Relaxed crystal structures

CaZr(AsO4)2 (I-4m2), relaxed in HSE06:
{"group": "I-4m2", "cell": {"a": 6.949, "c": 6.138}, "sites": [["Ca", "2a", 0, 0, 0], ["Zr", "2c", 0, 0.5, 0.25], ["As", "2b", 0, 0, 0.5], ["As", "2d", 0, 0.5, 0.75], ["O", "8i", 0.1914, 0, 0.6684], ["O", "8i", 0.3246, 0, 0.0618]]}

LaBiV2O8 (I-4m2), relaxed in HSE06:
{"group": "I-4m2", "cell": {"a": 7.394, "c": 6.461}, "sites": [["La", "2a", 0, 0, 0], ["Bi", "2c", 0, 0.5, 0.25], ["V", "2b", 0, 0, 0.5], ["V", "2d", 0, 0.5, 0.75], ["O", "8i", 0.1788, 0, 0.6654], ["O", "8i", 0.3241, 0, 0.0805]]}

GdTb(PO4)2 (I-4m2), relaxed in HSE06:
{"group": "I-4m2", "cell": {"a": 6.975, "c": 6.06}, "sites": [["Gd", "2a", 0, 0, 0], ["Tb", "2c", 0, 0.5, 0.25], ["P", "2b", 0, 0, 0.5], ["P", "2d", 0, 0.5, 0.75], ["O", "8i", 0.1736, 0, 0.657], ["O", "8i", 0.3279, 0, 0.0913]]}

CaZrV2O8 (I-4m2), relaxed in HSE06:
{"group": "I-4m2", "cell": {"a": 7.008, "c": 6.117}, "sites": [["Ca", "2a", 0, 0, 0], ["Zr", "2c", 0, 0.5, 0.25], ["V", "2b", 0, 0, 0.5], ["V", "2d", 0, 0.5, 0.75], ["O", "8i", 0.1955, 0, 0.664], ["O", "8i", 0.3233, 0, 0.0614]]}

CaThV2O8 (I-4m2), relaxed in HSE06:
{"group": "I-4m2", "cell": {"a": 7.282, "c": 6.399}, "sites": [["Ca", "2a", 0, 0, 0], ["Th", "2c", 0, 0.5, 0.25], ["V", "2b", 0, 0, 0.5], ["V", "2d", 0, 0.5, 0.75], ["O", "8i", 0.1828, 0, 0.6643], ["O", "8i", 0.3233, 0, 0.0768]]}

SrThV2O8 (I-4m2), relaxed in HSE06:
{"group": "I-4m2", "cell": {"a": 7.412, "c": 6.455}, "sites": [["Sr", "2a", 0, 0, 0], ["Th", "2c", 0, 0.5, 0.25], ["V", "2b", 0, 0, 0.5], ["V", "2d", 0, 0.5, 0.75], ["O", "8i", 0.1837, 0, 0.6584], ["O", "8i", 0.3291, 0, 0.075]]}

LaYV2O8 (I-4m2), relaxed in HSE06:
{"group": "I-4m2", "cell": {"a": 7.303, "c": 6.384}, "sites": [["La", "2a", 0, 0, 0], ["Y", "2c", 0, 0.5, 0.25], ["V", "2b", 0, 0, 0.5], ["V", "2d", 0, 0.5, 0.75], ["O", "8i", 0.1833, 0, 0.6643], ["O", "8i", 0.3251, 0, 0.0754]]}

Na2LaYF8 (I-4), relaxed in HSE06:
{"group": "I-4", "cell": {"a": 5.61, "c": 11.102}, "sites": [["Na", "2a", 0, 0, 0], ["Na", "2c", 0, 0.5, 0.25], ["La", "2b", 0, 0, 0.5], ["Y", "2d", 0, 0.5, 0.75], ["F", "8g", 0.2857, 0.1894, 0.1016], ["F", "8g", 0.7203, 0.2873, 0.1566]]}
